Relaxed structures from a DFT study of B on Ga's site next to Mg on Ga's site in GaN (P63mc)

They can include metastable forms, forms that only their symmetry keeps from distorting, and reference structures, such as a clean host or a free molecule. Many lattices were held, and may come from another functional. Learned potentials proposed many of the starting structures, and made any amorphous part.

A supercell with the defect (1 B, 76 Ga, 1 Mg and 78 N atoms, charge -1), relaxed in r2SCAN:
156
Lattice="11.1438 -2.7574 5.1846 -1.592 -8.2721 10.3692 6.3679 -5.5148 -10.3692" pbc="T T T"
N 7.954 -6.432 -8.419
Ga 6.372 -7.361 -7.772
N 4.792 -4.587 -5.873
N 6.376 -7.364 -5.819
N 9.568 -7.345 -5.829
N 12.789 -7.347 -5.817
Ga 6.358 -9.199 -5.15
Ga 9.555 -9.186 -5.187
Ga 4.785 -6.425 -5.201
Ga 7.965 -6.422 -5.204
Ga 11.171 -6.433 -5.188
N 7.963 -6.431 -3.251
N 6.344 -9.208 -3.191
N 9.555 -9.188 -3.242
N 12.74 -9.193 -3.229
N 15.927 -9.197 -3.228
N 4.772 -6.425 -3.25
N 11.151 -6.434 -3.232
N 3.185 -3.669 -3.241
N 6.367 -3.678 -3.235
Ga 15.957 -7.333 -2.665
Ga 7.969 -10.114 -2.573
Ga 11.142 -10.106 -2.587
Ga 14.334 -10.109 -2.589
Ga 9.549 -7.353 -2.596
Ga 12.745 -7.353 -2.595
Ga 6.364 -7.346 -2.579
Ga 4.772 -4.594 -2.591
Ga 7.958 -4.6 -2.587
Ga 4.767 -10.182 -2.515
N 8.031 -10.143 -0.666
N 6.356 -7.302 -0.661
N 6.128 -12.738 -0.558
N 4.704 -10.443 -0.567
N 11.165 -10.11 -0.636
N 14.338 -10.116 -0.636
N 3.214 -7.414 -0.634
N 9.554 -7.35 -0.642
N 12.742 -7.354 -0.639
N 4.753 -4.572 -0.637
N 7.967 -4.584 -0.634
N 11.143 -4.589 -0.631
N 3.144 -1.794 -0.635
Ga 11.113 -11.951 -0.008
Ga 14.329 -11.957 0.016
B 4.741 -11.936 -0.024
Ga 7.882 -11.919 -0.008
Ga 3.219 -9.292 -0.002
Mg 6.335 -9.254 -0.019
Ga 9.547 -9.204 -0.008
Ga 12.747 -9.196 0.004
Ga 4.789 -6.435 -0.006
Ga 7.938 -6.444 -0.007
Ga 11.142 -6.437 -0.003
Ga 14.34 -6.433 -0.017
Ga 3.166 -3.651 0.002
Ga 6.364 -3.679 -0.001
Ga 1.537 -0.849 0
N 4.764 -11.95 1.679
N 11.14 -11.953 1.948
N 7.954 -11.946 1.948
N 9.56 -14.71 1.957
N 14.343 -11.97 1.973
N 3.178 -9.198 1.953
N 6.369 -9.188 2.02
N 9.56 -9.191 1.955
N 12.748 -9.2 1.959
N 1.598 -6.438 1.951
N 4.774 -6.427 1.955
N 7.963 -6.426 1.957
N 11.149 -6.435 1.953
N 3.179 -3.67 1.957
N 6.37 -3.675 1.955
N 9.557 -3.656 1.976
Ga 6.328 -12.84 2.51
Ga 4.79 -10.138 2.516
Ga 9.54 -12.864 2.583
Ga 12.733 -12.868 2.596
Ga 7.948 -10.098 2.586
Ga 11.145 -10.112 2.59
Ga 14.344 -10.127 2.596
Ga 3.192 -7.362 2.587
Ga 6.367 -7.366 2.589
Ga 9.55 -7.354 2.587
Ga 12.742 -7.358 2.589
Ga 1.591 -4.601 2.6
Ga 4.775 -4.595 2.59
Ga 7.966 -4.591 2.596
Ga 11.144 -4.597 2.596
Ga 3.182 -1.828 2.587
Ga 6.381 -1.838 2.596
N 6.349 -12.858 4.49
N 9.548 -12.87 4.539
N 12.718 -12.872 4.543
N 1.585 -10.104 4.548
N 4.769 -10.129 4.508
N 11.152 -10.114 4.546
N 3.185 -7.351 4.548
N 9.555 -7.351 4.546
N 12.744 -7.37 4.544
N 4.785 -4.587 4.546
N 11.147 -4.608 4.545
N 14.538 -15.529 4.634
N 7.972 -10.113 4.553
N 6.374 -7.33 4.558
N 1.589 -4.598 4.557
N 7.993 -4.559 4.553
Ga 6.363 -9.191 5.148
Ga 12.814 -14.698 5.185
Ga 7.949 -11.954 5.163
Ga 11.141 -11.954 5.183
Ga 4.777 -11.948 5.178
Ga 3.192 -9.198 5.17
Ga 9.557 -9.192 5.183
Ga 12.763 -9.222 5.18
Ga 1.585 -6.442 5.197
Ga 4.776 -6.429 5.189
Ga 7.97 -6.415 5.185
Ga 11.152 -6.443 5.183
Ga 6.383 -3.671 5.188
Ga 9.6 -3.632 5.192
N 12.74 -14.704 7.135
N 7.953 -11.956 7.124
N 11.139 -11.951 7.137
N 3.184 -9.194 7.13
N 6.361 -9.191 7.119
N 9.552 -9.191 7.138
N 4.764 -6.434 7.147
N 7.958 -6.432 7.141
N 11.147 -6.44 7.137
N 1.565 -6.448 7.151
Ga 9.546 -12.866 7.778
Ga 12.734 -12.866 7.777
Ga 1.586 -10.099 7.776
Ga 4.776 -10.109 7.775
Ga 7.952 -10.113 7.759
Ga 11.147 -10.112 7.77
Ga 3.164 -7.354 7.783
Ga 6.363 -7.356 7.776
Ga 9.551 -7.351 7.776
Ga -0.049 -7.325 7.829
N 4.771 -10.107 9.733
N 7.955 -10.109 9.715
N 11.144 -10.111 9.72
N 3.133 -7.362 9.737
N 6.357 -7.356 9.737
N 9.551 -7.351 9.726
Ga 7.958 -11.937 10.382
Ga 11.141 -11.939 10.384
Ga 3.172 -9.189 10.372
Ga 6.372 -9.196 10.381
Ga 9.549 -9.193 10.35
N 11.138 -11.927 12.345
N 6.391 -9.202 12.344
N 9.547 -9.203 12.278
Ga 8.005 -10.089 13.017

A supercell with the defect (77 Ga, 1 Mg and 78 N atoms, charge -1), relaxed in r2SCAN:
156
Lattice="11.1438 -2.7574 5.1846 -1.592 -8.2721 10.3692 6.3679 -5.5148 -10.3692" pbc="T T T"
N 7.959 -6.434 -8.418
Ga 6.365 -7.352 -7.779
N 6.362 -7.356 -5.823
N 9.529 -7.353 -5.824
N 12.663 -7.394 -5.849
N 4.785 -4.6 -5.809
Ga 6.368 -9.193 -5.184
Ga 4.773 -6.435 -5.182
Ga 7.952 -6.433 -5.185
Ga 11.145 -6.447 -5.193
N 6.369 -9.192 -3.231
N 9.551 -9.192 -3.233
N 12.732 -9.194 -3.231
N 15.922 -9.194 -3.23
N 4.776 -6.435 -3.229
N 7.956 -6.434 -3.231
N 11.139 -6.436 -3.23
N 3.183 -3.677 -3.235
N 6.37 -3.674 -3.229
Ga 4.772 -10.112 -2.591
Ga 7.96 -10.111 -2.593
Ga 11.146 -10.107 -2.595
Ga 14.327 -10.103 -2.598
Ga 6.367 -7.354 -2.591
Ga 9.552 -7.352 -2.595
Ga 12.748 -7.346 -2.592
Ga 15.906 -7.345 -2.592
Ga 4.775 -4.594 -2.597
Ga 7.961 -4.596 -2.594
N 6.393 -12.866 -0.638
N 4.78 -10.11 -0.639
N 7.963 -10.109 -0.639
N 11.143 -10.111 -0.64
N 14.326 -10.109 -0.641
N 6.371 -7.352 -0.637
N 9.55 -7.352 -0.639
N 12.726 -7.359 -0.625
N 3.198 -7.336 -0.637
N 4.781 -4.59 -0.643
N 7.962 -4.596 -0.643
N 11.145 -4.597 -0.641
N 3.188 -1.84 -0.642
Ga 4.776 -11.963 -0.007
Ga 7.97 -11.949 0.002
Ga 11.148 -11.95 0
Ga 14.33 -11.947 -0.003
Ga 6.365 -9.195 0.001
Ga 9.553 -9.19 0.001
Ga 12.734 -9.192 0.004
Ga 4.781 -6.427 0.001
Ga 7.96 -6.433 0.001
Ga 11.143 -6.435 0.002
Ga 14.327 -6.435 -0.014
Ga 3.187 -3.677 -0.002
Ga 6.372 -3.675 -0.001
Ga 9.554 -3.678 -0.003
Ga 1.593 -0.918 -0.004
N 9.545 -14.703 1.943
N 11.139 -11.945 1.944
N 14.334 -11.946 1.943
N 6.368 -3.683 1.943
N 9.552 -3.683 1.943
N 4.78 -11.95 1.955
N 7.962 -11.948 1.955
N 3.184 -9.189 1.955
N 6.368 -9.192 1.955
N 9.551 -9.19 1.954
N 12.736 -9.196 1.957
N 1.592 -6.434 1.953
N 4.776 -6.434 1.954
N 7.959 -6.434 1.954
N 11.143 -6.435 1.956
N 3.184 -3.677 1.952
Ga 6.366 -12.867 2.591
Ga 9.555 -12.869 2.594
Ga 12.736 -12.857 2.609
Ga 4.771 -10.113 2.587
Ga 7.96 -10.111 2.593
Ga 11.142 -10.113 2.597
Ga 14.329 -10.114 2.597
Ga 3.183 -7.358 2.591
Ga 6.367 -7.353 2.592
Ga 9.551 -7.351 2.595
Ga 12.737 -7.355 2.591
Ga 1.593 -4.597 2.592
Ga 4.778 -4.595 2.595
Ga 7.96 -4.591 2.594
Ga 11.141 -4.595 2.597
Ga 3.184 -1.835 2.593
Ga 6.358 -1.843 2.608
N 14.402 -15.667 4.521
N 6.369 -12.867 4.547
N 9.551 -12.867 4.546
N 12.737 -12.784 4.521
N 4.775 -10.11 4.546
N 7.958 -10.11 4.546
N 11.132 -10.092 4.548
N 3.181 -7.357 4.546
N 6.368 -7.355 4.546
N 12.741 -7.356 4.545
N 9.548 -7.349 4.548
N 1.59 -4.598 4.545
N 4.765 -4.614 4.546
N 7.959 -4.595 4.546
N 11.155 -4.614 4.548
N 1.59 -10.101 4.56
Mg 12.736 -14.707 5.171
Ga 4.778 -11.95 5.186
Ga 7.965 -11.953 5.182
Ga 11.158 -11.946 5.177
Ga 14.317 -11.945 5.177
Ga 3.182 -9.193 5.186
Ga 6.367 -9.192 5.183
Ga 9.547 -9.187 5.187
Ga 12.738 -9.195 5.181
Ga 1.59 -6.436 5.183
Ga 4.772 -6.44 5.185
Ga 7.957 -6.426 5.184
Ga 11.149 -6.441 5.184
Ga 3.184 -3.676 5.18
Ga 6.356 -3.666 5.176
Ga 9.563 -3.667 5.179
N 7.959 -11.948 7.137
N 11.143 -11.946 7.138
N 3.186 -9.192 7.141
N 6.368 -9.191 7.137
N 9.55 -9.189 7.14
N 1.594 -6.434 7.136
N 4.776 -6.436 7.139
N 7.959 -6.433 7.138
N 11.146 -6.437 7.138
N 12.735 -14.707 7.212
Ga 9.555 -12.871 7.771
Ga 12.735 -12.883 7.777
Ga 1.591 -10.112 7.774
Ga 4.778 -10.109 7.78
Ga 7.959 -10.11 7.777
Ga 11.144 -10.114 7.773
Ga -0.001 -7.35 7.78
Ga 3.185 -7.352 7.777
Ga 6.369 -7.353 7.778
Ga 9.551 -7.35 7.774
N 4.781 -10.107 9.731
N 7.96 -10.109 9.729
N 11.143 -10.11 9.728
N 3.191 -7.352 9.727
N 6.372 -7.354 9.729
N 9.553 -7.352 9.725
Ga 11.143 -11.948 10.372
Ga 3.185 -9.191 10.369
Ga 6.37 -9.19 10.384
Ga 9.552 -9.19 10.368
N 11.141 -11.947 12.326
N 6.369 -9.191 12.331
N 9.559 -9.188 12.313
Ga 7.97 -10.116 12.978
